Relaxed structures from a DFT study of these cases:
- tetrakis(dimethylamido)hafnium adsorbed on a full inhibitor layer of (dimethylamino)trimethylsilane (bound by SiMe3(NMe2) + H* → SiC3H9* + C2H7N; 2.7 per nm²) on amorphous WO3 with 4.1 OH per nm² (a model of tungsten's native oxide)
- the reaction O-[C3H9Si]* + Hf(NMe2)4 → O-Hf(NMe2)3* + [C3H9Si]NMe2 (Hf(NMe2)4 = tetrakis(dimethylamido)hafnium) at a full inhibitor layer of (dimethylamino)trimethylsilane (bound by SiMe3(NMe2) + H* → SiC3H9* + C2H7N; 2.7 per nm²) on amorphous WO3 with 4.1 OH per nm² (a model of tungsten's native oxide)
- the reaction Hf(NMe2)4 → HfC8H24N4(H2)* (in which the surface's O-H bond parts, with what it took from the surface in brackets; Hf(NMe2)4 = tetrakis(dimethylamido)hafnium) at a full inhibitor layer of (dimethylamino)trimethylsilane (bound by SiMe3(NMe2) + H* → SiC3H9* + C2H7N; 2.7 per nm²) on amorphous WO3 with 4.1 OH per nm² (a model of tungsten's native oxide)
- the reaction O-H* + Hf(NMe2)4 → O-Hf(NMe2)3* + HNMe2 (Hf(NMe2)4 = tetrakis(dimethylamido)hafnium) at a full inhibitor layer of (dimethylamino)trimethylsilane (bound by SiMe3(NMe2) + H* → SiC3H9* + C2H7N; 2.7 per nm²) on amorphous WO3 with 4.1 OH per nm² (a model of tungsten's native oxide)
- tetrakis(dimethylamido)hafnium adsorbed on a full inhibitor layer of (dimethylamino)trimethylsilane (bound by SiMe3(NMe2) + H* → SiC3H9* + C2H7N; 2.7 per nm²), less one molecule per cell, on amorphous WO3 with 4.1 OH per nm² (a model of tungsten's native oxide)
- the reaction Hf(NMe2)4 → HfC8H24N4(H2)* (in which the surface's O-H bond parts, with what it took from the surface in brackets; Hf(NMe2)4 = tetrakis(dimethylamido)hafnium) at a full inhibitor layer of (dimethylamino)trimethylsilane (bound by SiMe3(NMe2) + H* → SiC3H9* + C2H7N; 2.7 per nm²), less one molecule per cell, on amorphous WO3 with 4.1 OH per nm² (a model of tungsten's native oxide)
- the reaction O-H* + Hf(NMe2)4 → O-Hf(NMe2)3* + HNMe2 (Hf(NMe2)4 = tetrakis(dimethylamido)hafnium) at a full inhibitor layer of (dimethylamino)trimethylsilane (bound by SiMe3(NMe2) + H* → SiC3H9* + C2H7N; 2.7 per nm²), less one molecule per cell, on amorphous WO3 with 4.1 OH per nm² (a model of tungsten's native oxide)
- the reaction O-[C3H9Si]* + Hf(NMe2)4 → O-Hf(NMe2)3* + [C3H9Si]NMe2 (Hf(NMe2)4 = tetrakis(dimethylamido)hafnium) at a full inhibitor layer of (dimethylamino)trimethylsilane (bound by SiMe3(NMe2) + H* → SiC3H9* + C2H7N; 2.7 per nm²), less one molecule per cell, on amorphous WO3 with 4.1 OH per nm² (a model of tungsten's native oxide)

They can include metastable forms and reference structures, such as a clean host or a free molecule. Learned potentials proposed many of the starting structures, and made any amorphous part.

A slab (C20H62HfN4O75Si4W24), relaxed in r2SCAN+rVV10 with the first 41 atoms held:
190
Lattice="13 0 0 -6.5 11.2583 0 0 0 32.5" pbc="T T F"
O 9.265 6.312 6
O 4.03 7.802 6.834
O 5.083 1.396 6.901
O 6.802 7.093 6.996
W 8.525 6.497 7.505
O 9.619 2.319 7.848
W 5.19 7.299 7.954
O -4.59 11.031 8.09
O 8.461 4.839 8.161
O -3.351 7.589 8.39
W 5.209 1.922 8.495
O -0.436 8.037 8.541
O 4.078 3.421 8.591
O 6.772 2.964 8.651
O 0 2.267 8.779
O 4.562 5.848 8.786
O 1.914 5.646 9.039
W 8.707 3.062 9.056
O 5.324 8.605 9.173
O 6.236 0.538 9.312
O -2.498 9.727 9.434
O 3.776 1.086 9.534
O 7.17 6.813 9.628
W -1.751 8.041 9.59
W 3.143 4.679 9.686
W -3.952 10.958 9.659
O -5.116 9.355 10.006
O -2.032 6.262 10.066
O 8.383 1.628 10.191
O 9.856 3.882 10.182
O 2.038 3.284 10.321
W 0.402 2.379 10.408
O 1.269 0.734 10.642
W 6.707 8.163 10.662
O -0.513 4.042 10.75
W 7.045 0.512 11.014
O 11.819 1.503 11.228
O 2.555 7.682 11.188
O 1.342 10.29 11.179
O 3.686 5.254 11.291
O -0.996 8.367 11.286
O 5.71 9.844 11.387
W -1.946 4.921 11.459
O 5.273 7.299 11.625
O 5.379 0.147 11.754
O -3.503 10.382 11.792
O 9.206 5.71 11.975
W 11.593 0.002 12.224
O 7.733 7.908 12.203
O -1.017 6.091 12.45
W 3.578 7.054 12.377
O 7.234 1.677 12.49
O 3.232 1.665 12.621
O 3.435 11.027 12.667
O 10.604 3.741 12.796
W 3.894 0.135 12.948
O 0.594 2.819 12.871
W -0.772 8.134 13.19
W 8.729 6.772 13.328
O -2.732 7.689 13.3
O 0.997 8.768 13.283
O 2.291 6.036 13.413
O 3.597 8.481 13.56
O -1.398 9.664 13.74
O 12.491 0.098 13.763
O 4.554 5.863 14.041
O 7.169 5.929 13.98
O 5.314 0.945 14.22
W 6.797 1.942 14.317
O 6.079 3.529 14.251
O 7.946 0.047 14.425
O 8.638 2.841 14.381
W 2.267 9.732 14.359
O 9.625 5.463 14.549
W 0.732 3.207 14.563
O 2.635 3.41 14.637
O -3.672 10.889 14.554
W 10.131 3.738 14.764
O -0.979 3.939 14.836
O -0.514 7.203 14.778
H -0.058 6.339 14.928
O -4.659 8.092 14.91
W 2.938 5.257 15.034
O 10.823 1.76 15.132
O 1.051 4.977 15.389
W 5.978 5.508 15.382
O 3.995 10.424 15.358
O 0.425 1.735 15.546
W -4.572 9.721 15.617
W 11.774 0.373 15.67
O 1.775 9.058 15.835
O 6.757 10.31 15.97
O 4.384 4.646 16.093
O 6.984 1.887 16.207
O 2.736 6.637 16.225
O 5.978 6.988 16.224
H -0.401 10.126 16.443
H 7.189 3.594 16.512
O 7.101 4.573 16.546
O 9.961 3.831 16.599
H -1.795 11.2 16.585
H -2.311 6.914 16.745
H 8.986 6.611 17.095
O -3.781 9.598 17.124
C -0.911 10.827 17.107
H 0.033 7.286 17.257
O 11.773 0.593 17.496
H -0.222 4.911 17.466
C -3.002 6.526 17.496
H 2.334 11.148 17.511
Si 6.66 0.995 17.588
Si 2.439 7.029 17.838
H 4.588 8.229 17.837
H 1.98 0.765 17.904
Si -2.643 4.766 17.94
H 3.234 9.358 17.909
H -1.261 10.273 17.981
H -0.682 3.33 18.087
C 0.668 7.541 18.106
H 1.263 2.354 18.202
H 4.854 2.548 18.233
C -0.837 4.404 18.21
H 0.611 8.623 18.231
C 8.32 0.499 18.257
C 3.604 8.401 18.273
H 8.938 1.379 18.449
H -2.941 7.163 18.381
H 2.217 4.637 18.452
C 1.358 1.341 18.592
H 7.079 9.436 18.627
C 5.742 2.146 18.731
H 3.88 5.186 18.684
C 2.833 5.474 18.794
Si -0.274 0.501 18.904
H 7.54 6.757 18.855
H 6.358 2.991 19.049
H 5.796 7.017 18.956
H 0.258 7.065 18.998
H 8.251 4.198 19.052
H 6.445 5.385 19.087
H -0.486 4.687 19.205
H 1.748 11.175 19.179
C 9.298 4.192 19.355
C 6.63 6.434 19.361
H 3.705 8.466 19.361
C 6.519 9.995 19.378
H 1.897 1.398 19.543
H -2.417 8.898 19.454
H 5.415 1.615 19.629
H 5.592 9.464 19.588
H 9.553 3.193 19.708
H 2.627 5.619 19.859
H 11.592 2.403 20.053
C 11.749 1.342 20.242
H 9.399 4.886 20.195
H -1.488 6.7 20.267
H 7.105 9.994 20.305
H 10.774 0.865 20.369
H -3.698 9.658 20.392
C -2.793 9.051 20.475
N 6.75 6.603 20.789
H -2.038 9.642 21.018
N -3.067 7.794 21.149
H -0.71 1.251 21.188
H 4.667 6.716 21.193
H 5.356 5.085 21.286
C -1.871 6.988 21.258
C 5.563 6.147 21.487
H -2.07 6.074 21.823
H -1.059 7.531 21.768
Hf 8.137 7.389 22.034
H 7.906 4.339 22.321
H 5.389 8.835 22.491
H 5.899 10.527 22.502
H 5.678 6.253 22.575
N 7.434 9.117 22.87
C 6.059 9.547 22.979
H -4.729 11.059 22.994
C 8.288 4.567 23.319
H -3.621 9.734 23.379
H 9.217 3.993 23.461
N 8.514 5.989 23.467
C -4.659 10.069 23.476
H 5.743 9.645 24.029
H 7.56 4.19 24.055
H -4.867 10.215 24.547
C 8.993 6.321 24.791
H -3.856 7.4 24.892
H -3.048 5.828 25.012
H 8.282 6.015 25.574

A slab (C20H62HfN4O75Si4W24), relaxed in r2SCAN+rVV10 with the first 41 atoms held:
190
Lattice="13 0 0 -6.5 11.2583 0 0 0 32.5" pbc="T T F"
O 9.265 6.312 6
O 4.03 7.802 6.834
O 5.083 1.396 6.901
O 6.802 7.093 6.996
W 8.525 6.497 7.505
O 9.619 2.319 7.848
W 5.19 7.299 7.954
O -4.59 11.031 8.09
O 8.461 4.839 8.161
O -3.351 7.589 8.39
W 5.209 1.922 8.495
O -0.436 8.037 8.541
O 4.078 3.421 8.591
O 6.772 2.964 8.651
O 0 2.267 8.779
O 4.562 5.848 8.786
O 1.914 5.646 9.039
W 8.707 3.062 9.056
O 5.324 8.605 9.173
O 6.236 0.538 9.312
O -2.498 9.727 9.434
O 3.776 1.086 9.534
O 7.17 6.813 9.628
W -1.751 8.041 9.59
W 3.143 4.679 9.686
W -3.952 10.958 9.659
O -5.116 9.355 10.006
O -2.032 6.262 10.066
O 8.383 1.628 10.191
O 9.856 3.882 10.182
O 2.038 3.284 10.321
W 0.402 2.379 10.408
O 1.269 0.734 10.642
W 6.707 8.163 10.662
O -0.513 4.042 10.75
W 7.045 0.512 11.014
O 11.819 1.503 11.228
O 2.555 7.682 11.188
O 1.342 10.29 11.179
O 3.686 5.254 11.291
O -0.996 8.367 11.286
O 5.704 9.841 11.377
W -1.946 4.922 11.458
O 5.273 7.297 11.625
O 5.379 0.149 11.753
O -3.503 10.382 11.793
O 9.205 5.711 11.979
O 7.73 7.907 12.206
W 5.091 11.257 12.217
W 3.578 7.053 12.377
O 7.235 1.678 12.49
O -1.019 6.092 12.451
O 3.23 1.665 12.624
O 3.433 11.028 12.665
O 10.602 3.742 12.792
W 3.895 0.136 12.948
O 0.601 2.832 12.864
W -0.772 8.133 13.192
W 8.728 6.773 13.332
O -2.734 7.691 13.304
O 0.998 8.762 13.281
O 2.298 6.041 13.424
O 3.603 8.484 13.555
O 12.499 0.092 13.749
O -1.397 9.665 13.737
O 7.173 5.928 13.996
O 4.561 5.873 14.062
O 5.315 0.944 14.217
W 6.801 1.937 14.318
O 6.08 3.525 14.262
O 7.944 0.043 14.419
O 8.635 2.847 14.384
W 2.269 9.729 14.353
W 0.736 3.218 14.557
O 2.639 3.418 14.636
O 9.628 5.465 14.553
O -3.667 10.889 14.558
W 10.135 3.739 14.759
O -0.973 3.952 14.827
O -0.518 7.207 14.784
H -0.061 6.345 14.941
O -4.659 8.099 14.912
W 2.944 5.261 15.049
O 10.828 1.765 15.087
O 3.995 10.43 15.348
O 1.056 4.981 15.402
W 5.984 5.498 15.397
O 0.425 1.741 15.529
W 11.773 0.384 15.649
W -4.573 9.726 15.621
O 1.787 9.052 15.83
O 6.754 10.326 15.96
O 4.388 4.638 16.102
O 6.992 1.863 16.208
O 2.747 6.631 16.253
O 6.002 6.967 16.26
H -0.368 10.09 16.416
H 7.181 3.564 16.513
H -1.786 11.137 16.534
O 9.983 3.816 16.595
O 7.102 4.544 16.555
H -2.446 6.906 16.782
H 8.852 6.545 17.1
O -3.791 9.606 17.132
C -0.904 10.781 17.069
H 0.059 7.295 17.338
O 11.753 0.63 17.471
H -0.283 4.947 17.519
C -3.141 6.496 17.519
Si 6.632 0.964 17.578
H 2.282 11.06 17.613
H 1.991 0.84 17.841
H 3.47 9.27 17.759
Si 2.477 7.019 17.873
H -1.258 10.221 17.938
Si -2.711 4.751 17.958
H 4.697 8.029 18.009
H 1.191 2.392 18.116
H 4.736 2.42 18.157
C 0.723 7.575 18.157
H 0.688 8.663 18.237
C 8.266 0.464 18.311
H -0.699 3.422 18.301
C -0.901 4.494 18.296
C 3.695 8.347 18.292
H 6.421 9.352 18.257
H -3.12 7.141 18.399
H 8.906 1.332 18.485
C 1.342 1.392 18.523
H 2.188 4.638 18.508
C 5.647 2.106 18.676
H 3.875 5.131 18.691
Si -0.251 0.484 18.848
C 2.841 5.456 18.826
H 8.269 3.764 18.943
H 6.192 3.01 18.956
H 7.068 5.643 18.996
H 7.463 7.365 18.985
H 0.33 7.146 19.082
C 6.56 9.942 19.162
C 9.244 4.061 19.333
H -0.593 4.9 19.264
H 1.646 11.186 19.256
H 5.831 6.829 19.411
H 3.683 8.557 19.366
H 1.881 1.495 19.47
C 6.9 6.596 19.513
H -1.754 8.457 19.476
H -5.407 9.793 19.485
H 5.351 1.594 19.596
H -3.107 10.531 19.673
H 9.699 3.19 19.806
H 2.667 5.616 19.894
H 5.896 9.538 19.927
H 9.063 4.819 20.101
H -1.265 2.323 20.205
H 10.81 0.817 20.344
C 11.815 1.238 20.268
C -1.944 8.272 20.542
H -1.947 7.186 20.686
C -3.184 10.291 20.745
N 7.284 6.537 20.909
N -3.196 8.861 20.97
H -1.084 8.676 21.101
H -4.099 10.753 21.126
H 12.346 0.997 21.194
H 6.814 4.482 21.151
H -2.332 10.773 21.251
H 5.486 5.594 21.514
C 6.577 5.464 21.588
H -2.792 5.455 22.037
Hf 8.415 7.799 22.042
H 5.278 8.405 22.275
H 5.359 10.161 22.509
H 6.841 5.428 22.65
N 7.138 9.096 22.926
C 5.698 9.191 22.905
C -2.846 5.562 23.126
H -5.471 11.129 23.395
H 9.775 4.607 23.522
H -1.817 5.687 23.496
N -3.699 6.671 23.497
H -4.152 10.007 23.751
C -5.245 10.113 23.753
H 5.268 9.086 23.912
H -5.577 10.051 24.8
C -3.823 6.79 24.932
H 8.523 7.624 25.194
H 8.751 5.879 25.38
H -2.848 6.96 25.416

A slab (C20H62HfN4O75Si4W24), relaxed in r2SCAN+rVV10 with the first 41 atoms held:
190
Lattice="13 0 0 -6.5 11.2583 0 0 0 32.5" pbc="T T F"
O 9.265 6.312 6
O 4.03 7.802 6.834
O 5.083 1.396 6.901
O 6.802 7.093 6.996
W 8.525 6.497 7.505
O 9.619 2.319 7.848
W 5.19 7.299 7.954
O -4.59 11.031 8.09
O 8.461 4.839 8.161
O -3.351 7.589 8.39
W 5.209 1.922 8.495
O -0.436 8.037 8.541
O 4.078 3.421 8.591
O 6.772 2.964 8.651
O 0 2.267 8.779
O 4.562 5.848 8.786
O 1.914 5.646 9.039
W 8.707 3.062 9.056
O 5.324 8.605 9.173
O 6.236 0.538 9.312
O -2.498 9.727 9.434
O 3.776 1.086 9.534
O 7.17 6.813 9.628
W -1.751 8.041 9.59
W 3.143 4.679 9.686
W -3.952 10.958 9.659
O -5.116 9.355 10.006
O -2.032 6.262 10.066
O 8.383 1.628 10.191
O 9.856 3.882 10.182
O 2.038 3.284 10.321
W 0.402 2.379 10.408
O 1.269 0.734 10.642
W 6.707 8.163 10.662
O -0.513 4.042 10.75
W 7.045 0.512 11.014
O 11.819 1.503 11.228
O 2.555 7.682 11.188
O 1.342 10.29 11.179
O 3.686 5.254 11.291
O -0.996 8.367 11.286
O 5.71 9.845 11.388
W -1.946 4.921 11.46
O 5.274 7.299 11.624
O 5.38 0.148 11.755
O -3.502 10.381 11.791
O 9.207 5.71 11.975
W 11.593 0.003 12.224
O 7.734 7.909 12.203
W 3.578 7.054 12.376
O 7.236 1.677 12.49
O -1.017 6.092 12.451
O 3.23 1.663 12.621
O 3.434 11.028 12.668
O 10.604 3.742 12.796
W 3.894 0.135 12.948
O 0.593 2.815 12.867
W -0.77 8.135 13.19
W 8.73 6.772 13.328
O -2.731 7.69 13.302
O 0.997 8.768 13.279
O 2.289 6.037 13.412
O 3.599 8.48 13.559
O -1.397 9.665 13.74
O 12.489 0.101 13.764
O 4.553 5.86 14.036
O 7.168 5.93 13.977
O 5.314 0.946 14.218
O 6.082 3.531 14.247
W 6.798 1.942 14.316
O 7.946 0.047 14.425
O 8.64 2.84 14.382
W 2.268 9.732 14.356
W 0.732 3.204 14.56
O 2.634 3.408 14.632
O 9.624 5.464 14.55
O -3.672 10.888 14.553
W 10.13 3.739 14.768
O -0.979 3.937 14.835
O -0.513 7.204 14.778
H -0.057 6.34 14.928
O -4.657 8.09 14.914
W 2.937 5.254 15.031
O 10.823 1.761 15.143
O 1.051 4.973 15.389
W 5.977 5.509 15.377
O 3.995 10.423 15.356
O 0.426 1.734 15.546
W -4.571 9.72 15.617
W 11.774 0.372 15.673
O 1.777 9.055 15.83
O 6.758 10.309 15.969
O 4.385 4.643 16.088
O 6.983 1.891 16.205
O 2.738 6.634 16.223
O 5.972 6.989 16.218
H -0.423 10.148 16.417
H 7.191 3.597 16.512
O 7.102 4.576 16.542
O 9.961 3.836 16.602
H -1.817 11.213 16.61
H -2.298 6.922 16.768
H 8.996 6.61 17.091
O -3.782 9.6 17.125
C -0.921 10.835 17.104
H 0.012 7.172 17.319
O 11.77 0.582 17.499
H -0.224 4.861 17.454
C -2.998 6.528 17.508
H 2.321 11.131 17.498
Si 6.659 0.997 17.585
Si 2.441 7.024 17.836
H 4.583 8.238 17.826
Si -2.643 4.766 17.949
H 3.222 9.356 17.921
H 1.986 0.738 17.974
H -1.248 10.266 17.977
H -0.701 3.313 18.143
C 0.672 7.532 18.107
H 0.591 8.619 18.12
C 8.317 0.489 18.246
H 1.244 2.331 18.184
H 4.875 2.573 18.236
C -0.841 4.392 18.222
C 3.602 8.399 18.274
H 8.945 1.363 18.43
H -2.954 7.163 18.396
H 2.201 4.637 18.461
C 1.339 1.337 18.619
H 7.079 9.428 18.631
C 5.752 2.15 18.735
H 3.873 5.168 18.672
C 2.831 5.469 18.792
H 7.506 6.719 18.793
Si 12.711 0.486 18.917
H 5.773 7.023 18.937
H 6.383 5.375 19.049
H 6.38 2.978 19.069
H 8.246 4.255 19.082
H 0.31 7.145 19.062
H -0.48 4.713 19.201
H 1.745 11.169 19.17
C 6.601 6.418 19.32
C 9.298 4.183 19.358
H 3.713 8.455 19.361
C 6.517 9.98 19.385
H -2.456 8.962 19.485
H 1.852 1.442 19.581
H 5.407 1.612 19.624
H 5.596 9.442 19.599
H 9.511 3.156 19.654
H 2.639 5.622 19.857
H 11.582 2.378 20.095
H 9.452 4.823 20.232
H -1.453 6.734 20.195
H 10.722 0.849 20.331
C 11.711 1.308 20.251
H 7.108 9.985 20.308
C -2.788 9.056 20.528
H -3.692 9.669 20.523
N 6.76 6.579 20.744
N -3.04 7.764 21.14
H -2.007 9.611 21.074
H 12.218 1.17 21.21
H 4.692 6.762 21.201
C -1.829 6.973 21.2
H 5.331 5.109 21.29
C 5.577 6.166 21.474
H -2.005 6.034 21.729
H -1.021 7.512 21.722
Hf 8.176 7.273 22.004
H 7.675 4.193 22.268
H 5.48 8.861 22.433
H 5.722 6.277 22.56
H 6.09 10.502 22.677
N 7.51 8.961 22.958
C 6.159 9.464 23.041
H 9.128 3.707 23.152
C 8.247 4.366 23.182
N 8.631 5.757 23.288
H -4.583 10.829 23.37
H -3.544 9.42 23.614
C -4.572 9.784 23.719
H 7.633 4.044 24.037
H 5.779 9.464 24.074
H -2.682 5.425 24.522
C 9.389 6.015 24.493
H -3.329 7.071 24.559
H -4.816 9.798 24.792
H 8.818 5.771 25.401

A slab (C12H38O75Si4W24), relaxed in r2SCAN+rVV10 with the first 41 atoms held:
153
Lattice="13 0 0 -6.5 11.2583 0 0 0 30" pbc="T T F"
O 9.265 6.312 6
O 4.03 7.802 6.834
O 5.083 1.396 6.901
O 6.802 7.093 6.995
W 8.525 6.497 7.505
O 9.619 2.319 7.848
W 5.19 7.299 7.954
O -4.59 11.031 8.09
O 8.461 4.839 8.161
O -3.351 7.589 8.39
W 5.209 1.922 8.495
O -0.436 8.037 8.541
O 4.078 3.421 8.591
O 6.772 2.964 8.651
O 0 2.267 8.779
O 4.562 5.848 8.786
O 1.914 5.646 9.039
W 8.707 3.062 9.056
O 5.324 8.605 9.173
O 6.236 0.538 9.312
O -2.498 9.727 9.434
O 3.776 1.086 9.534
O 7.17 6.813 9.628
W -1.751 8.041 9.59
W 3.143 4.679 9.686
W -3.952 10.958 9.659
O -5.116 9.355 10.006
O -2.032 6.262 10.066
O 8.383 1.628 10.191
O 9.856 3.882 10.182
O 2.038 3.284 10.321
W 0.402 2.379 10.408
O 1.269 0.734 10.642
W 6.707 8.163 10.662
O -0.513 4.042 10.75
W 7.045 0.512 11.014
O 11.819 1.503 11.228
O 2.555 7.682 11.188
O 1.342 10.29 11.179
O 3.686 5.254 11.291
O -0.996 8.367 11.286
O 5.71 9.842 11.39
W -1.947 4.921 11.461
O 5.273 7.295 11.622
O 5.379 0.151 11.753
O -3.502 10.386 11.791
O 9.205 5.712 11.977
W 11.588 0.002 12.222
O 7.729 7.908 12.205
W 3.578 7.051 12.375
O 7.24 1.673 12.493
O -1.018 6.092 12.45
O 3.234 1.672 12.616
O 3.43 11.028 12.663
O 10.605 3.746 12.802
W 3.894 0.143 12.945
O 0.593 2.825 12.879
W -0.775 8.135 13.19
W 8.729 6.774 13.33
O -2.734 7.694 13.294
O 0.998 8.76 13.281
O 2.297 6.037 13.422
O 3.606 8.48 13.554
O -1.396 9.667 13.737
O 12.484 0.116 13.759
O 7.172 5.931 13.991
O 4.558 5.861 14.052
O 5.315 0.946 14.219
W 6.805 1.932 14.322
O 6.092 3.523 14.266
O 7.943 0.035 14.424
O 8.643 2.846 14.382
W 2.27 9.722 14.352
O 9.63 5.472 14.548
O -3.672 10.9 14.549
W 0.73 3.21 14.572
O 2.635 3.406 14.645
W 10.13 3.747 14.771
O -0.981 3.942 14.846
O -0.521 7.206 14.781
H -0.06 6.345 14.934
O -4.65 8.098 14.914
W 2.945 5.25 15.041
O 10.816 1.771 15.152
O 3.996 10.426 15.341
O 1.052 4.977 15.393
W 5.984 5.503 15.394
O 0.418 1.738 15.555
W -4.571 9.731 15.612
W 11.769 0.377 15.669
O 1.8 9.04 15.831
O 6.753 10.316 15.954
O 4.393 4.63 16.093
O 7.009 1.856 16.208
O 5.977 6.979 16.241
O 2.749 6.611 16.256
H -0.43 10.107 16.397
H 7.194 3.589 16.53
O 9.946 3.863 16.605
O 7.104 4.566 16.562
H -1.804 11.195 16.609
H -2.392 6.912 16.693
O -3.789 9.625 17.123
C -0.91 10.798 17.093
H 8.946 6.733 17.275
H 0.049 7.252 17.332
O 11.749 0.564 17.497
H -0.278 4.865 17.517
C -3.004 6.575 17.533
Si 6.701 0.936 17.575
H 2.279 10.877 17.566
H 3.717 9.049 17.732
Si 2.454 6.937 17.884
H 1.959 0.757 17.993
Si -2.7 4.799 17.955
H -1.24 10.227 17.964
C 0.717 7.558 18.139
C 8.348 0.372 18.229
H 1.163 2.325 18.174
H 0.708 8.647 18.162
H 9.052 1.205 18.29
H 4.923 2.485 18.276
H -0.758 3.347 18.27
C -0.91 4.427 18.292
H 2.061 4.541 18.424
H -2.771 7.215 18.388
H 4.719 7.749 18.375
C 3.72 8.185 18.4
H 6.791 9.338 18.431
C 1.29 1.343 18.626
C 5.828 2.092 18.747
H 3.756 4.977 18.665
C 2.729 5.327 18.785
Si 12.686 0.444 18.911
H 6.452 2.941 19.032
H 8.152 4.517 19.098
H 0.31 7.183 19.081
H 1.755 11.185 19.223
C 9.183 4.244 19.332
H -0.573 4.8 19.262
C 6.529 9.924 19.312
H 3.511 8.536 19.415
H 9.225 3.166 19.501
H 1.792 1.479 19.589
H 5.533 1.57 19.661
H 5.682 9.445 19.8
H 2.534 5.456 19.854
H -5.616 9.888 19.993
H 11.479 2.274 20.111
H 10.687 0.708 20.321
C 11.655 1.209 20.257
H 9.458 4.739 20.267
H 12.16 1.081 21.218

A slab (C20H62HfN4O75Si4W24), relaxed in r2SCAN+rVV10 with the first 41 atoms held:
190
Lattice="13 0 0 -6.5 11.2583 0 0 0 32.5" pbc="T T F"
O 9.265 6.312 6
O 4.03 7.802 6.834
O 5.083 1.396 6.901
O 6.802 7.093 6.996
W 8.525 6.497 7.505
O 9.619 2.319 7.848
W 5.19 7.299 7.954
O -4.59 11.031 8.09
O 8.461 4.839 8.161
O -3.351 7.589 8.39
W 5.209 1.922 8.495
O -0.436 8.037 8.541
O 4.078 3.421 8.591
O 6.772 2.964 8.651
O 0 2.267 8.779
O 4.562 5.848 8.786
O 1.914 5.646 9.039
W 8.707 3.062 9.056
O 5.324 8.605 9.173
O 6.236 0.538 9.312
O -2.498 9.727 9.434
O 3.776 1.086 9.534
O 7.17 6.813 9.628
W -1.751 8.041 9.59
W 3.143 4.679 9.686
W -3.952 10.958 9.659
O -5.116 9.355 10.006
O -2.032 6.262 10.066
O 8.383 1.628 10.191
O 9.856 3.882 10.182
O 2.038 3.284 10.321
W 0.402 2.379 10.408
O 1.269 0.734 10.642
W 6.707 8.163 10.662
O -0.513 4.042 10.75
W 7.045 0.512 11.014
O 11.819 1.503 11.228
O 2.555 7.682 11.188
O 1.342 10.29 11.179
O 3.686 5.254 11.291
O -0.996 8.367 11.286
O 5.687 9.854 11.31
W -1.923 4.955 11.409
O 5.276 7.308 11.629
O 5.323 0.209 11.717
O -3.52 10.329 11.823
O 9.189 5.694 11.937
O 7.733 7.958 12.211
W 5.138 11.246 12.212
W 3.567 7.047 12.398
O 7.254 1.609 12.505
O -1.043 6.1 12.471
O 10.615 3.724 12.732
O 3.487 11.022 12.669
O 3.145 1.52 12.864
O 0.632 2.94 12.864
W 3.947 0.019 12.966
W 8.696 6.755 13.259
O -2.804 7.72 13.326
W -0.79 8.072 13.318
O 1.004 8.732 13.375
O 2.272 6.13 13.532
O 3.653 8.518 13.526
O -1.403 9.688 13.73
O 6.145 11.235 13.711
O 7.172 5.923 13.903
O 4.526 5.892 14.056
O 5.368 0.901 14.242
O 6.09 3.495 14.237
O 8.642 2.841 14.275
W 6.83 1.929 14.352
W 2.295 9.678 14.365
O 8.004 0.003 14.475
W 0.771 3.312 14.565
O 2.727 3.484 14.576
W 10.142 3.738 14.6
O 9.631 5.459 14.559
O 10.907 1.738 14.702
O -3.642 10.685 14.737
O -0.956 3.993 14.82
O -0.723 7.313 14.87
O 8.222 8.107 14.951
W 3.024 5.263 15.101
O 4.088 10.452 15.293
W 6.11 5.493 15.441
W 11.8 0.462 15.487
O 0.47 1.796 15.505
O 1.152 4.962 15.514
W -4.624 9.632 15.77
O 1.969 8.994 15.894
H -1.805 9.599 15.943
O 4.53 4.576 16.085
O 6.787 10.387 16.066
O 7.056 1.852 16.225
H 4.303 2.298 16.244
O 5.977 7.05 16.181
H 4.148 0.569 16.357
O 10.003 3.47 16.45
H -0.117 9.559 16.406
O 7.3 4.728 16.453
O 2.921 6.386 16.655
H -1.611 7.583 16.758
C -1.134 9.514 16.789
C 4.392 1.453 16.935
H -2.986 6.313 16.851
H 0.634 7.577 17.207
O 11.536 0.862 17.296
H -0.302 4.763 17.407
O -3.941 9.281 17.422
N -1.358 8.234 17.502
H -1.3 10.343 17.467
Si 6.15 1.595 17.574
H 3.632 1.608 17.699
H 5.485 8.974 17.735
C -3.25 5.88 17.814
H 3.88 9.638 17.83
H 1.062 10.78 17.755
H -0.433 3.076 17.862
Si 10.373 4.112 17.888
H 8.666 5.888 17.903
H 3.03 3.544 17.951
C -0.075 7.724 18.023
C -0.792 4.078 18.104
H 5.798 5.525 18.225
Si 3.294 6 18.228
H 6.698 3.821 18.444
C 4.83 9.568 18.374
C 7.095 0.216 18.455
H -0.248 6.785 18.545
H -5.095 11.088 18.467
H 1.554 4.288 18.554
C 2.639 4.299 18.63
H -2.701 6.338 18.647
Si 11.898 0.04 18.705
H 0.864 1.477 18.749
H 5.379 7.168 18.713
H 0.323 8.453 18.723
H 4.03 0.204 18.835
C 6.093 2.995 18.812
C 5.081 6.126 18.768
H 9.492 2.131 18.935
H 5.075 3.363 18.92
H 7.48 7.322 18.929
C 0.695 0.433 19.03
H 7.896 0.723 19.002
H -0.483 4.314 19.123
H 2.398 8.197 19.078
Hf -2.973 8.465 19.12
C 9.465 3.185 19.208
H 8.421 3.479 19.232
H 0.025 10.905 19.193
H 4.627 9.031 19.3
C 2.493 7.179 19.453
H 2.91 4.018 19.653
H 6.459 2.684 19.793
H 5.071 5.805 19.816
H 1.513 6.827 19.768
N 7.988 7.551 19.789
C 3.872 0.173 19.906
H 7.106 9.462 19.923
H 0.936 0.341 20.091
H 3.079 0.893 20.142
H 8.473 5.503 20.056
H 9.943 0.475 20.245
H 9.885 3.287 20.209
C 11.026 0.592 20.259
H 3.125 7.211 20.347
N -2.966 10.089 20.324
H 4.792 0.519 20.399
H -2.441 5.399 20.457
C 7.166 8.551 20.507
H 11.273 1.609 20.561
C 8.018 6.318 20.609
N -1.869 7.439 20.562
H 6.164 8.151 20.676
H -0.731 5.673 20.802
H 7.001 6.028 20.878
C -1.748 6.055 20.976
H -0.786 9.218 20.994
H 4.915 11.178 21.033
H 0.161 7.733 21.08
C -0.824 8.169 21.283
H 8.598 6.515 21.509
H 7.629 8.766 21.466
C -3.17 10.061 21.76
H -4.053 10.654 22.038
H -1.939 5.949 22.056
H -3.302 9.041 22.123
H -2.311 10.498 22.287
H -0.983 8.114 22.37
